Relaxed structures: I4/mmm In(101) on P63/mmc AuSn(0001)

7 cells of In(101) on 4 of AuSn(0001), with [12-1] along [11-20]; the film is strained by −0.9% and −1.5% in the plane and +2.2% along its normal. The learned potential PET-MAD placed the film on the substrate, for up to three pairs of terminations. DFT then relaxed up to 6 Å on each side of the interface, with the rest of the substrate held and the rest of the film rigid, and the same atoms of each slab alone.

The interface (Au20In35Sn20), relaxed in r2SCAN+rVV10:
75
Lattice="8.6686 0 0 -4.3343 7.5072 0 0 0 38.4" pbc="T T F"
Sn 2.16 1.251 6.568
Sn 6.495 1.251 6.568
Sn -0.007 5.005 6.568
Sn 4.328 5.005 6.568
Au 4.328 0 7.753
Au 8.662 0 7.753
Au 2.161 3.754 7.753
Au 6.495 3.754 7.753
Sn -0.003 2.502 9.202
Sn 4.331 2.502 9.202
Sn -2.17 6.256 9.202
Sn 2.164 6.256 9.202
Au 4.332 0 10.631
Au 8.666 0 10.631
Au 2.165 3.753 10.631
Au 6.499 3.753 10.631
Sn 2.167 1.251 12.04
Sn 6.501 1.251 12.04
Sn 0 5.005 12.04
Sn 4.334 5.005 12.04
Au 0 0 13.436
Au 4.334 0 13.436
Au -2.167 3.754 13.436
Au 2.167 3.754 13.436
Sn -0.021 2.527 14.854
Sn 4.341 2.472 14.878
Sn 2.18 6.248 14.869
Sn -2.149 6.279 14.882
Au 0.037 0.057 16.22
Au 2.175 3.688 16.227
Au -2.155 3.759 16.255
Au 0.114 7.439 16.27
Sn 4.302 5.047 17.467
Sn 2.319 1.157 17.583
Sn 6.595 1.286 17.657
Sn 0.062 4.897 17.654
Au 2.313 3.635 19.038
Au 6.312 3.902 19.038
Au -4.205 7.498 19.026
Au 0.253 7.34 19.082
In 4.182 2.14 20.549
In -1.956 6.524 20.496
In 0.883 1.994 20.785
In 4.051 5.167 20.752
In 6.749 0.339 20.914
In 0.874 5.145 20.974
In -1.705 3.386 21.612
In 2.511 0.84 23.137
In 4.762 2.932 23.715
In 4.432 6.11 23.652
In -0.46 1.743 23.826
In 1.82 4.084 23.796
In -1.195 5.35 23.824
In 1.289 7.324 23.759
In 0.481 0.525 26.417
In 6.053 1.597 26.417
In 2.957 2.67 26.417
In -0.139 3.742 26.417
In 5.434 4.815 26.417
In 2.338 5.887 26.417
In -0.758 6.96 26.417
In 7.281 0.173 29.099
In 4.185 1.245 29.099
In 1.089 2.317 29.099
In 6.662 3.39 29.099
In 3.566 4.462 29.099
In 0.47 5.535 29.099
In -2.626 6.607 29.099
In 2.325 0.9 31.83
In -0.77 1.973 31.83
In 4.802 3.045 31.83
In 1.706 4.118 31.83
In -1.39 5.19 31.83
In 4.183 6.263 31.83
In 1.087 7.335 31.83

The strained slab of I4/mmm In(101) alone (In35), relaxed in r2SCAN+rVV10:
35
Lattice="8.6686 0 0 -4.3343 7.5072 0 0 0 24" pbc="T T F"
In 4.611 1.035 6.65
In 1.515 2.107 6.65
In -1.581 3.18 6.65
In 3.992 4.252 6.65
In 0.896 5.325 6.65
In -2.2 6.397 6.65
In 3.373 7.47 6.65
In 2.639 0.771 9.332
In -0.457 1.843 9.332
In 5.116 2.916 9.332
In 2.02 3.988 9.332
In -1.076 5.061 9.332
In 4.497 6.133 9.332
In 1.401 7.205 9.332
In 0.725 0.458 11.993
In 6.298 1.53 11.993
In 3.201 2.603 11.993
In 0.106 3.675 11.993
In 5.678 4.748 11.993
In 2.582 5.82 11.993
In -0.514 6.893 11.993
In 7.525 0.106 14.675
In 4.429 1.178 14.675
In 1.333 2.251 14.675
In -1.763 3.323 14.675
In 3.81 4.395 14.675
In 0.714 5.468 14.675
In -2.382 6.54 14.675
In 2.569 0.833 17.406
In -0.526 1.906 17.406
In 5.046 2.978 17.406
In 1.95 4.051 17.406
In -1.146 5.123 17.406
In 4.427 6.196 17.406
In 1.331 7.268 17.406

The interface (Au20In35Sn20), relaxed in r2SCAN+rVV10:
75
Lattice="8.6686 0 0 -4.3343 7.5072 0 0 0 40.32" pbc="T T F"
Au 2.161 3.743 7.257
Au 6.495 3.743 7.257
Au -0.006 7.496 7.257
Au 4.328 7.496 7.257
Sn 2.162 1.244 8.428
Sn 6.497 1.244 8.428
Sn -0.005 4.998 8.428
Sn 4.33 4.998 8.428
Au 0.003 0.003 10.066
Au 4.337 0.003 10.066
Au -2.165 3.757 10.066
Au 2.17 3.757 10.066
Sn 0.002 2.504 11.425
Sn 4.337 2.504 11.425
Sn -2.165 6.258 11.425
Sn 2.169 6.258 11.425
Au 0 0 12.865
Au 4.334 0 12.865
Au -2.167 3.754 12.865
Au 2.167 3.754 12.865
Sn 2.167 1.251 14.262
Sn 6.501 1.251 14.262
Sn 0 5.005 14.262
Sn 4.334 5.005 14.262
Au 4.335 0.006 15.655
Au 8.643 0.014 15.672
Au 2.144 3.771 15.693
Au 6.488 3.755 15.653
Sn 4.275 2.532 17.048
Sn -2.21 6.276 17.02
Sn -0.027 2.538 17.063
Sn 2.134 6.278 17.06
Au 8.601 0.031 18.509
Au 4.314 0.067 18.468
Au 6.484 3.732 18.468
Au 2.134 3.797 18.585
Sn 2.139 1.219 19.608
Sn 4.412 5.03 19.627
Sn -0.095 5.093 19.605
Sn 6.465 1.27 19.754
In 2.094 3.848 21.61
In 5.09 2.895 22.108
In -0.247 1.825 22.18
In 1.447 6.885 22.172
In -1.206 4.943 22.34
In 4.551 6.238 22.343
In 2.844 0.592 22.401
In 0.957 5.177 24.837
In 1.587 2.073 24.87
In -1.567 3.091 24.916
In 3.994 4.259 24.868
In 4.734 0.987 24.962
In 3.427 7.455 24.968
In -2.104 6.341 25.077
In 1.308 0.355 27.654
In 6.88 1.427 27.654
In 3.784 2.5 27.654
In 0.688 3.572 27.654
In -2.408 4.645 27.654
In 3.165 5.717 27.654
In 0.069 6.79 27.654
In 3.155 0.706 30.337
In 0.059 1.778 30.337
In 5.632 2.851 30.337
In 2.536 3.923 30.337
In -0.56 4.995 30.337
In 5.013 6.068 30.337
In 1.917 7.14 30.337
In 5.001 1.068 33.068
In 1.905 2.14 33.068
In -1.191 3.213 33.068
In 4.381 4.285 33.068
In 1.286 5.358 33.068
In -1.81 6.43 33.068
In 3.762 7.503 33.068
